Relaxed structures from a DFT study of interstitial H near the interface of amorphous Al2O3 on amorphous InGaZnO4

They can include metastable forms and reference structures, such as a clean host or a free molecule. Learned potentials proposed many of the starting structures, and made any amorphous part.

A periodic cell (Al52Ga20HIn20O158Zn20, charge -1), relaxed in r2SCAN:
271
Lattice="11 0 0 0 11 0 0 0 25.6374" pbc="T T T"
Ga 8.3 3.754 0.338
O 7.604 9.487 0.252
O 0.299 9.928 0.267
In 2.581 3.966 0.499
Zn 6.923 0.248 0.671
Zn 3.584 0.543 0.709
O 5.729 7.177 0.653
Ga 5.713 5.302 1.108
O 8.97 5.337 1.098
In 3.6 7.519 1.094
O 1.407 7.719 1.125
In 9.437 9.101 1.11
O 5.888 3.233 1.2
In 10.951 6.154 1.159
O 3.856 5.396 1.317
O 3.095 2.225 1.624
O 9.099 2.67 1.621
O 3.389 9.779 1.567
Zn 0.002 2.899 1.67
O 0.423 0.982 1.772
Zn 1.517 9.638 1.853
O 0.938 4.497 2.167
O 5.777 0.298 2.282
Ga 5.854 2.1 2.597
O 9.68 7.517 2.559
O 8.861 10.566 2.561
O 6.432 5.549 2.888
Zn 8.476 5.791 2.985
O 4.378 7.7 3.088
Ga 10.438 0.297 3.159
Ga 2.874 2.034 3.422
In 4.389 9.886 3.447
Zn 8.884 2.846 3.537
O 0.46 9.707 3.499
O 1.159 6.757 3.683
O 7.215 2.017 3.83
O 4.63 2.675 3.89
Ga 1.4 4.909 3.939
O 2.958 0.336 4.047
Zn 5.059 4.676 4.019
Ga 10.796 7.959 3.981
O 1.656 3.029 4.322
O 9.363 4.535 4.271
Zn 2.975 7.128 4.312
In 7.515 10.925 4.279
In 6.082 7.318 4.351
O 6.163 9.378 4.381
O 10.139 1.463 4.539
O 3.262 5.187 4.544
Zn 1.718 10.159 4.992
O 7.946 6.867 5.106
O 3.094 8.844 5.139
Ga 5.651 2.385 5.553
Zn 0.057 3.026 5.582
O 6.199 4.167 5.575
O 8.866 10.147 5.685
O 0.86 4.96 5.834
O 10.66 8.095 5.763
O 6.472 0.831 5.949
In 8.33 4.927 6.034
O 5.042 6.832 6.154
In 2.77 4.053 6.34
O 4.055 2.311 6.573
In 9.907 0.618 6.736
In 8.709 8.258 6.682
O 0.976 10.703 6.662
Zn 0.321 6.552 6.762
O 9.564 2.794 6.928
In 3.89 8.314 7.011
Zn 2.624 0.935 7.134
O 1.407 2.59 7.083
Zn 5.62 5.407 7.409
O 9.455 6.277 7.429
O 4.115 10.413 7.388
O 1.754 7.713 7.642
In 6.299 10.836 7.74
O 6.995 8.816 7.844
O 7.38 4.5 7.87
Ga 0.827 9.336 7.922
O 3.939 4.514 8.008
O 8.324 0.458 8.222
In 8.006 2.587 8.506
Ga 4.315 2.723 8.545
O 5.99 1.913 8.626
O 10.103 9.008 8.564
In 0.224 3.051 8.736
O 10.883 0.953 8.771
Zn 8.559 5.534 9.048
O 3.184 1.237 9.101
O 4.123 8.376 9.13
O 5.824 6.157 9.288
Ga 3.759 10.293 9.29
O 1.859 9.827 9.432
O 9.455 3.808 9.621
Zn 2.199 7.639 9.633
In 6.244 8.175 9.696
O 5.579 10.458 9.906
O 1.627 3.824 10.047
In 9.414 0.059 10.052
Ga 9.937 7.914 10.111
Zn 1.36 0.618 10.172
O 8.273 7.055 10.229
O 4.521 3.432 10.37
Ga 4.636 5.294 10.362
O 0.432 6.916 10.397
Zn 6.05 1.361 10.562
O 7.992 1.608 10.605
O 3.137 6.403 10.791
Ga 2.894 2.959 11.203
O 9.618 9.341 11.283
O 10.728 1.031 11.407
In 9.197 2.924 11.636
In 1.186 5.295 11.604
O 2.328 1.335 11.725
O 3.36 9.344 11.828
O 5.396 5.932 12.033
Zn 7.474 6.275 11.966
Ga 4.181 7.513 11.986
O 5.866 8.485 11.969
O 5.213 1.244 12.267
O 10.925 3.638 12.336
Zn 4.995 10.349 12.298
O 8.109 4.548 12.408
O 2.839 4.23 12.514
Ga 0.888 1.289 12.928
Ga 9.742 8.877 13.069
O 8.25 7.695 13.231
Ga 2.244 9.135 13.298
Zn 4.332 4.881 13.443
O 0.511 8.255 13.394
H 10.132 1.176 13.494
O 3.228 7.366 13.528
O 0.615 5.582 13.649
Ga 5.928 2.042 13.71
O 7.777 2.183 13.79
Ga 6.66 8.443 13.77
O 1.42 10.749 13.857
O 5.86 3.851 14.045
Al 0.073 3.971 14.107
Al 7.757 4.048 14.066
O 6.233 10.193 14.078
O 1.036 2.491 14.316
Al 0.657 6.97 14.627
O 9.409 9.874 14.559
O 9.438 3.826 14.888
In 9.249 1.053 14.963
O 7.457 5.561 15.065
O 3.042 9.254 15.108
O 5.725 7.608 15.238
Al 3.616 7.528 15.335
O 5.321 1.453 15.407
O 4.109 5.705 15.358
O 10.205 7.21 15.585
Al 1.853 10.466 15.582
Al 6.159 10.918 15.681
Al 5.812 5.68 15.833
O 1.957 6.779 15.762
O 3.078 3.398 15.86
Al 8.65 6.469 16.042
Al 9.81 8.942 16.006
Al 1.422 2.511 16.076
O 0.674 4.255 16.078
Al 2.453 5.052 16.097
O 7.796 0.282 16.296
O 2.225 0.972 16.326
Al 4.596 2.754 16.443
O 8.192 8.213 16.392
O 0.413 9.685 16.383
O 10.551 1.891 16.564
Al 9.834 3.598 16.696
O 5.734 4.098 16.805
O 5.517 9.744 16.813
Al 6.506 8.208 16.945
O 8.928 5.155 17.224
O 8.066 2.806 17.263
O 3.94 7.676 17.302
O 6.623 6.382 17.392
Al 7.276 4.332 17.638
Al 7.868 1.161 17.836
O 2.718 10.169 17.776
O 2.513 5.218 17.871
Al 4.176 9.317 17.871
O 4.283 1.921 17.956
O 1.552 2.59 18.082
Al 0.968 9.595 18.097
Al 2.618 1.043 18.169
Al 2.72 6.884 18.346
O 10.322 3.536 18.528
Al 10.879 1.803 18.629
O 1.36 7.953 18.568
O 10.194 9.108 18.631
O 6.458 0.532 18.684
Al 1.159 4.308 18.671
O 6.74 8.504 18.729
O 0.846 0.22 18.849
O 9.303 0.835 18.796
O 0.124 5.758 18.932
Al 9.459 5.058 19.243
Al 7.201 6.792 19.16
Al 10.691 7.453 19.308
O 7.469 4.739 19.353
O 8.938 6.839 19.364
Al 5.093 1.513 19.508
O 4.552 9.347 19.659
Al 9.479 10.324 19.694
Al 6.374 9.968 19.817
O 3.317 0.896 19.932
O 3.455 6.752 19.96
O 1.889 4.25 20.369
O 5.948 6.392 20.363
O 0.446 1.938 20.461
O 5.989 2.803 20.47
O 7.985 10.185 20.535
Al 0.97 0.224 20.737
Al 6.159 4.628 20.801
Al 4.847 7.768 20.758
O 5.556 0.354 20.914
O 2.047 9.765 20.871
O 9.772 4.717 20.973
O 0.105 7.487 21.038
Al 3.741 10.465 20.976
Al 2.956 5.486 21.076
O 10.434 10.411 21.127
Al 1.308 3.003 21.498
O 6.207 8.776 21.482
O 4.385 4.58 21.643
Al 6.602 1.661 21.837
Al 0.063 5.789 21.84
Al 1.661 8.186 21.798
O 3.62 8.268 22.022
O 1.836 6.294 22.176
Al 7.595 9.618 22.161
O 8.271 2.342 22.267
O 7.194 4.863 22.316
Al 8.872 4.195 22.412
O 2.706 2.47 22.525
O 1.011 0.496 22.557
O 0.451 3.987 22.656
O 3.862 10.931 22.785
Al 4.157 3.385 22.933
Al 10.616 10.265 22.905
O 6.991 0.107 23.026
O 9.066 9.089 23.015
O 5.624 2.417 23.138
O 9.799 5.95 23.122
Al 2.479 0.871 23.339
O 0.773 8.878 23.3
O 5.035 6.447 23.589
Al 4.163 7.921 23.647
Al 6.586 5.768 23.726
Al 9.29 7.476 23.788
Al 5.352 10.835 23.752
Al 8.717 1.731 23.891
O 10.009 0.541 24.215
O 9.319 3.547 24.216
O 7.59 7.173 24.206
Al 0.104 3.943 24.348
O 5.384 9.13 24.27
O 4.078 3.501 24.698
O 2.846 8.055 24.771
O 2.163 0.549 24.999
Al 5.729 2.666 25.037
Al 1.063 8.41 25.033
O 6.7 4.605 25.102
O 5.199 0.833 25.218
O 7.513 1.956 25.194
O 1.005 5.165 25.21
Al 6.586 8.233 25.226
O 10.272 7.687 25.254
O 0.589 2.588 25.364
Al 0.461 0.757 25.543

A periodic cell (Al52Ga20HIn20O158Zn20, charge +1), relaxed in r2SCAN:
271
Lattice="11 0 0 0 11 0 0 0 25.6374" pbc="T T T"
O 7.579 9.485 0.237
Ga 8.299 3.76 0.33
O 0.283 9.919 0.255
In 2.576 3.954 0.512
Zn 6.96 0.259 0.705
Zn 3.556 0.544 0.7
O 5.702 7.186 0.661
Ga 5.695 5.304 1.09
O 8.966 5.338 1.108
In 3.579 7.516 1.097
In 9.415 9.092 1.066
O 5.859 3.238 1.19
In 10.95 6.148 1.188
O 1.394 7.723 1.153
O 3.841 5.388 1.339
O 9.09 2.671 1.623
O 3.343 9.819 1.616
O 3.092 2.208 1.659
Zn 10.993 2.899 1.657
O 0.414 0.976 1.757
Zn 1.466 9.646 1.859
O 0.931 4.48 2.198
O 5.825 0.292 2.371
O 8.787 10.614 2.465
Ga 5.792 2.126 2.586
O 9.64 7.551 2.554
O 6.393 5.567 2.88
Zn 8.444 5.823 2.964
Ga 10.361 0.312 3.094
O 4.293 7.705 3.107
Ga 2.841 2.032 3.453
Zn 8.848 2.892 3.519
O 0.392 9.737 3.512
In 4.268 9.887 3.51
O 1.04 6.724 3.733
O 7.155 2.106 3.837
O 4.592 2.697 3.904
Zn 4.977 4.707 3.977
Ga 1.332 4.881 3.99
Ga 10.725 7.992 3.994
In 7.367 10.927 4.131
O 2.909 0.374 4.192
O 9.352 4.563 4.273
Zn 2.862 7.131 4.281
In 6.028 7.33 4.305
O 1.63 3.016 4.375
O 10.099 1.476 4.494
O 6.018 9.396 4.489
O 3.2 5.202 4.587
O 7.925 6.909 5.013
Zn 1.591 10.202 5.046
O 2.945 8.843 5.145
Ga 5.724 2.438 5.504
O 6.165 4.251 5.541
O 8.755 10.061 5.478
Zn 0.121 2.955 5.662
O 10.65 8.139 5.799
O 0.844 4.909 5.923
O 6.597 0.909 5.951
In 8.266 5.003 5.969
O 5.062 6.838 6.146
In 2.792 4.06 6.398
In 9.754 0.548 6.476
O 4.15 2.347 6.598
In 8.652 8.246 6.597
Zn 0.273 6.535 6.747
O 0.807 10.757 6.74
In 3.864 8.294 6.944
O 9.731 2.626 7.041
Zn 2.747 0.937 7.08
O 1.501 2.518 7.173
O 4.144 10.404 7.313
Zn 5.642 5.39 7.371
O 9.387 6.315 7.404
O 1.733 7.681 7.622
In 6.34 10.83 7.666
O 7.421 4.431 7.803
O 7.035 8.831 7.817
Ga 0.794 9.29 7.887
O 8.426 0.42 8.145
O 3.992 4.521 8.061
In 8.083 2.556 8.505
O 6.069 1.878 8.641
Ga 4.4 2.715 8.554
O 10.104 9.059 8.644
In 0.246 3.044 8.78
Zn 8.52 5.522 9.031
O 3.313 1.176 9.122
O 4.181 8.332 9.059
Ga 3.853 10.231 9.212
O 5.929 6.11 9.276
O 1.936 9.774 9.341
O 10.912 1.161 9.633
O 9.441 3.818 9.637
Zn 2.241 7.611 9.583
In 6.294 8.144 9.649
O 5.662 10.394 9.853
O 1.697 3.881 9.998
In 9.341 10.908 9.98
Zn 1.624 0.523 10.113
Ga 9.975 7.898 10.143
O 8.306 7.063 10.248
Ga 4.677 5.273 10.314
O 4.546 3.404 10.39
O 0.48 6.924 10.377
Zn 6.106 1.296 10.534
O 8.058 1.502 10.599
O 3.198 6.405 10.76
Ga 2.881 2.985 11.184
O 9.737 9.362 11.316
In 1.211 5.32 11.567
O 2.188 1.378 11.712
In 9.249 2.842 11.656
O 3.371 9.34 11.817
O 5.428 5.915 12.018
Zn 7.512 6.261 11.967
Ga 4.219 7.518 11.954
O 5.898 8.484 11.977
O 5.227 1.203 12.224
O 10.974 3.686 12.254
Zn 5.021 10.307 12.265
O 8.094 4.487 12.368
O 2.827 4.219 12.521
O 10.115 1.09 12.801
Ga 0.947 1.267 13.053
Ga 9.801 8.919 13.108
O 8.298 7.726 13.241
Ga 2.294 9.141 13.323
Zn 4.239 5.05 13.414
O 0.567 8.281 13.401
O 3.295 7.334 13.515
O 0.653 5.61 13.631
Ga 5.988 1.867 13.693
Ga 6.702 8.474 13.771
O 7.782 2.199 13.885
O 1.532 10.758 13.938
O 5.813 3.775 13.956
Al 0.116 3.997 14.034
Al 7.87 4.053 14.042
O 6.274 10.237 14.078
O 1.042 2.528 14.342
Al 0.688 6.986 14.625
O 9.49 9.903 14.609
In 9.337 1.026 14.815
O 9.498 3.873 14.83
H 5.728 3.774 14.935
O 7.435 5.543 15.023
O 3.126 9.239 15.1
O 5.767 7.64 15.246
O 4.154 5.705 15.339
Al 3.644 7.526 15.34
O 5.327 1.45 15.411
O 10.237 7.227 15.574
O 1.993 6.777 15.748
Al 1.967 10.444 15.678
Al 6.2 10.918 15.714
O 3.084 3.413 15.858
Al 5.831 5.819 15.872
Al 8.687 6.462 15.985
Al 1.413 2.517 16.1
O 0.688 4.269 16.123
Al 2.446 5.054 16.114
Al 9.856 8.954 16.077
O 7.845 0.278 16.258
O 2.283 1.007 16.339
O 10.544 1.879 16.442
O 8.22 8.196 16.373
O 0.482 9.666 16.392
Al 4.541 2.703 16.484
O 5.767 4.069 16.631
Al 9.849 3.584 16.666
O 5.542 9.741 16.826
Al 6.562 8.239 16.975
O 8.078 2.796 17.22
O 8.921 5.144 17.165
O 3.961 7.657 17.301
O 6.613 6.384 17.403
Al 7.287 4.314 17.589
O 2.737 10.152 17.712
Al 7.905 1.149 17.801
O 2.544 5.213 17.881
Al 4.198 9.298 17.879
O 4.285 1.937 18.004
O 1.535 2.578 18.087
Al 0.989 9.576 18.111
Al 2.618 1.036 18.201
Al 2.747 6.876 18.369
O 10.305 3.505 18.503
O 1.377 7.937 18.577
O 10.191 9.09 18.58
O 6.485 0.533 18.666
Al 10.888 1.797 18.696
Al 1.162 4.309 18.654
O 6.782 8.5 18.741
O 0.882 0.21 18.848
O 9.334 0.813 18.775
O 0.113 5.739 18.885
Al 9.457 5.032 19.235
Al 7.211 6.772 19.173
O 7.457 4.72 19.309
Al 10.695 7.426 19.293
O 8.945 6.813 19.35
Al 5.12 1.491 19.531
O 4.566 9.328 19.653
Al 9.482 10.299 19.683
Al 6.391 9.96 19.827
O 3.329 0.858 19.936
O 3.471 6.74 19.977
O 1.874 4.251 20.363
O 5.958 6.374 20.367
O 0.451 1.919 20.477
O 5.999 2.787 20.484
O 7.999 10.19 20.543
Al 0.987 0.198 20.747
Al 6.155 4.608 20.807
Al 4.862 7.751 20.779
O 5.574 0.333 20.911
O 2.055 9.738 20.857
O 9.776 4.695 20.961
O 0.11 7.462 21.018
Al 3.753 10.428 20.995
Al 2.956 5.472 21.085
O 10.453 10.374 21.106
Al 1.305 3.005 21.504
O 6.223 8.765 21.475
O 4.383 4.561 21.645
Al 0.065 5.776 21.84
Al 1.659 8.169 21.795
Al 6.611 1.647 21.855
O 3.629 8.283 22.023
O 1.841 6.289 22.182
Al 7.599 9.616 22.169
O 8.274 2.338 22.276
O 7.193 4.853 22.312
Al 8.875 4.193 22.413
O 2.698 2.461 22.521
O 1.015 0.467 22.555
O 0.451 3.991 22.662
O 3.872 10.933 22.792
Al 4.151 3.369 22.939
Al 10.615 10.245 22.897
O 6.99 0.1 23.037
O 9.07 9.08 23.016
O 9.787 5.939 23.107
O 5.616 2.395 23.151
Al 2.478 0.862 23.335
O 0.77 8.856 23.294
O 5.029 6.446 23.582
Al 6.582 5.764 23.718
Al 4.151 7.918 23.653
Al 9.284 7.462 23.785
Al 5.353 10.835 23.777
Al 8.719 1.731 23.9
O 10.011 0.538 24.208
O 9.322 3.548 24.225
O 7.582 7.169 24.207
O 5.367 9.126 24.271
Al 0.105 3.948 24.356
O 4.066 3.485 24.705
O 2.834 8.049 24.784
O 2.154 0.542 24.993
Al 5.721 2.653 25.041
Al 1.05 8.396 25.033
O 6.695 4.612 25.105
O 7.511 1.959 25.203
O 1 5.165 25.235
O 10.272 7.666 25.25
Al 6.566 8.226 25.221
O 5.205 0.819 25.26
O 0.595 2.588 25.363
Al 0.45 0.753 25.525

A periodic cell (Al52Ga20HIn20O158Zn20, charge -1), relaxed in r2SCAN:
271
Lattice="11 0 0 0 11 0 0 0 25.6374" pbc="T T T"
O 7.582 9.498 0.215
O 0.293 9.93 0.223
Ga 8.287 3.782 0.329
In 2.557 3.964 0.508
O 5.683 7.183 0.624
Zn 3.571 0.558 0.727
Zn 7.015 0.281 0.756
Ga 5.679 5.306 1.089
O 8.945 5.365 1.09
In 3.567 7.53 1.103
O 1.386 7.736 1.141
In 9.419 9.108 1.059
O 5.842 3.251 1.175
In 10.938 6.162 1.21
O 3.825 5.402 1.31
O 9.084 2.692 1.606
O 3.332 9.821 1.604
O 0.394 0.981 1.739
O 3.079 2.228 1.658
Zn 10.986 2.908 1.666
Zn 1.453 9.66 1.86
O 0.932 4.491 2.179
O 5.795 0.315 2.353
O 8.748 10.664 2.399
O 9.623 7.572 2.541
Ga 5.764 2.148 2.584
O 6.374 5.569 2.86
Zn 8.421 5.85 2.967
Ga 10.327 0.326 3.078
O 4.271 7.71 3.103
Ga 2.812 2.057 3.457
Zn 8.836 2.914 3.515
O 0.356 9.752 3.492
In 4.237 9.896 3.517
O 1.014 6.741 3.696
O 7.141 2.129 3.809
O 4.564 2.72 3.896
Zn 4.957 4.735 3.987
Ga 1.302 4.899 3.987
Ga 10.697 8.004 3.999
In 7.338 10.953 4.121
O 2.869 0.386 4.163
O 9.364 4.588 4.245
Zn 2.836 7.145 4.29
In 6.012 7.342 4.314
O 1.578 3.032 4.352
O 10.07 1.5 4.462
O 5.999 9.408 4.467
O 3.171 5.218 4.579
O 7.923 6.913 4.985
Zn 1.556 10.219 5.045
O 2.921 8.864 5.137
O 8.744 10.075 5.429
Ga 5.679 2.467 5.508
O 6.148 4.269 5.532
Zn 0.09 2.994 5.661
O 10.644 8.166 5.802
O 6.523 0.916 5.912
O 0.821 4.951 5.911
In 8.275 5.006 5.963
O 5.031 6.853 6.144
In 9.732 0.572 6.447
In 2.759 4.128 6.431
O 4.096 2.391 6.59
In 8.623 8.268 6.583
O 0.795 10.791 6.747
Zn 0.253 6.563 6.779
O 9.687 2.666 7.011
In 3.839 8.319 6.953
Zn 2.682 0.972 7.077
O 1.46 2.569 7.172
O 4.103 10.446 7.321
Zn 5.637 5.422 7.371
O 9.365 6.34 7.401
O 1.719 7.703 7.641
In 6.294 10.866 7.654
O 7.391 4.46 7.796
O 6.991 8.873 7.805
Ga 0.766 9.309 7.887
O 8.386 0.452 8.108
O 3.986 4.554 8.095
In 8.05 2.579 8.48
Ga 4.359 2.732 8.541
O 6.026 1.888 8.611
O 10.078 9.069 8.659
In 0.217 3.076 8.787
Zn 8.49 5.553 9.024
O 3.235 1.237 9.129
O 4.158 8.372 9.072
Ga 3.793 10.28 9.209
O 5.932 6.136 9.284
O 1.893 9.82 9.353
O 9.404 3.845 9.623
Zn 2.247 7.659 9.611
In 6.293 8.175 9.652
O 10.809 1.241 9.751
O 1.718 3.877 9.995
O 5.543 10.467 9.956
In 9.261 10.882 9.95
Zn 1.532 0.556 10.13
Ga 9.98 7.906 10.166
Ga 4.685 5.273 10.302
O 8.316 7.059 10.288
O 4.572 3.39 10.402
O 0.507 6.954 10.416
Zn 6.043 1.415 10.548
O 7.999 1.512 10.603
O 3.208 6.404 10.77
Ga 2.889 2.962 11.171
O 9.776 9.373 11.349
In 9.254 2.829 11.589
In 1.27 5.339 11.553
O 2.171 1.372 11.74
O 3.314 9.302 11.826
O 5.438 5.908 12.031
Zn 7.519 6.237 11.978
Ga 4.215 7.506 11.984
O 5.862 8.508 12.041
Zn 4.986 10.324 12.058
O 10.969 3.718 12.17
O 5.201 1.21 12.271
O 8.114 4.456 12.408
O 2.841 4.195 12.52
O 10.127 1.172 12.883
Ga 0.965 1.288 13.11
Ga 9.794 8.883 13.118
O 8.28 7.711 13.281
Ga 2.284 9.137 13.349
Zn 4.265 5.01 13.409
O 3.291 7.315 13.547
O 0.573 8.259 13.451
Ga 6.001 1.798 13.745
O 0.703 5.563 13.682
Ga 6.69 8.516 13.784
Al 0.06 3.975 13.906
O 7.777 2.186 14.008
O 5.808 3.737 13.974
O 1.519 10.763 13.982
Al 7.881 4.023 14.076
O 6.362 10.281 14.145
O 1.045 2.606 14.381
O 9.505 9.88 14.621
Al 0.709 6.955 14.653
In 9.337 0.992 14.856
H 5.721 3.742 14.949
O 9.542 3.923 14.86
O 7.431 5.508 15.058
O 3.11 9.224 15.132
O 5.768 7.634 15.277
O 4.161 5.686 15.358
Al 3.653 7.513 15.355
O 5.343 1.434 15.484
O 10.25 7.196 15.594
Al 1.957 10.43 15.712
O 2.003 6.757 15.792
Al 6.24 10.915 15.776
O 3.083 3.396 15.903
Al 5.832 5.806 15.894
Al 8.699 6.432 15.99
Al 1.402 2.517 16.15
Al 9.859 8.926 16.077
Al 2.487 5.047 16.161
O 7.888 0.238 16.334
O 2.265 0.998 16.369
O 0.725 4.258 16.43
O 8.234 8.163 16.401
O 0.472 9.65 16.431
O 10.546 1.877 16.451
Al 4.544 2.688 16.527
Al 9.868 3.579 16.702
O 5.758 4.058 16.674
O 5.551 9.732 16.859
Al 6.567 8.222 16.987
O 8.076 2.782 17.238
O 8.917 5.131 17.194
O 3.971 7.657 17.323
O 6.606 6.371 17.429
Al 7.287 4.3 17.608
O 2.732 10.141 17.741
Al 7.919 1.147 17.847
O 2.623 5.215 17.927
Al 4.202 9.296 17.897
O 4.271 1.917 18.043
Al 0.984 9.562 18.149
Al 2.609 1.015 18.239
O 1.536 2.533 18.156
Al 2.766 6.881 18.393
Al 1.14 4.318 18.535
O 10.275 3.476 18.551
O 1.381 7.92 18.597
O 10.196 9.075 18.629
O 6.486 0.527 18.69
O 9.341 0.813 18.825
Al 10.894 1.794 18.767
O 6.796 8.492 18.756
O 0.873 0.192 18.891
O 0.094 5.735 18.861
Al 7.212 6.763 19.185
O 7.454 4.7 19.329
Al 9.456 5.015 19.255
Al 10.69 7.407 19.305
O 8.939 6.796 19.384
Al 5.109 1.464 19.562
O 4.577 9.315 19.667
Al 9.49 10.29 19.716
Al 6.396 9.947 19.843
O 3.327 0.818 19.974
O 3.476 6.76 20.008
O 1.838 4.274 20.335
O 5.956 6.362 20.37
O 0.443 1.898 20.535
O 5.994 2.769 20.493
O 8.001 10.185 20.563
Al 0.991 0.182 20.785
Al 6.149 4.593 20.804
Al 4.875 7.738 20.805
O 5.582 0.313 20.933
O 2.035 9.709 20.855
O 9.78 4.682 20.978
O 0.11 7.435 21.027
Al 3.743 10.371 21.035
Al 2.945 5.46 21.067
O 10.449 10.371 21.142
Al 1.311 3.033 21.488
O 6.242 8.746 21.486
O 4.371 4.542 21.622
Al 1.65 8.156 21.801
Al 6.61 1.634 21.864
Al 0.076 5.761 21.855
O 3.646 8.346 22.024
O 1.863 6.297 22.187
Al 7.6 9.614 22.19
O 8.267 2.334 22.274
O 7.184 4.85 22.308
Al 8.86 4.192 22.419
O 2.694 2.458 22.503
O 1.035 0.424 22.589
O 0.485 4.014 22.669
O 3.877 10.941 22.812
Al 4.145 3.365 22.931
Al 10.616 10.236 22.928
O 9.07 9.078 23.032
O 6.993 0.1 23.051
O 5.61 2.394 23.148
O 9.786 5.938 23.111
O 0.761 8.83 23.294
Al 2.489 0.875 23.351
O 5.023 6.462 23.502
Al 6.567 5.773 23.707
Al 4.153 7.933 23.653
Al 9.281 7.457 23.795
Al 5.358 10.845 23.801
Al 8.717 1.74 23.903
O 10.007 0.548 24.206
O 9.319 3.555 24.205
O 7.572 7.172 24.196
O 5.37 9.131 24.27
Al 0.098 3.97 24.357
O 4.053 3.493 24.69
O 2.834 8.048 24.773
O 2.168 0.579 25.009
Al 5.713 2.658 25.041
Al 1.049 8.39 25.035
O 6.678 4.617 25.082
O 7.509 1.973 25.198
O 0.983 5.191 25.231
Al 6.57 8.236 25.222
O 5.206 0.835 25.266
O 10.266 7.671 25.25
O 0.587 2.605 25.353
Al 0.457 0.768 25.524
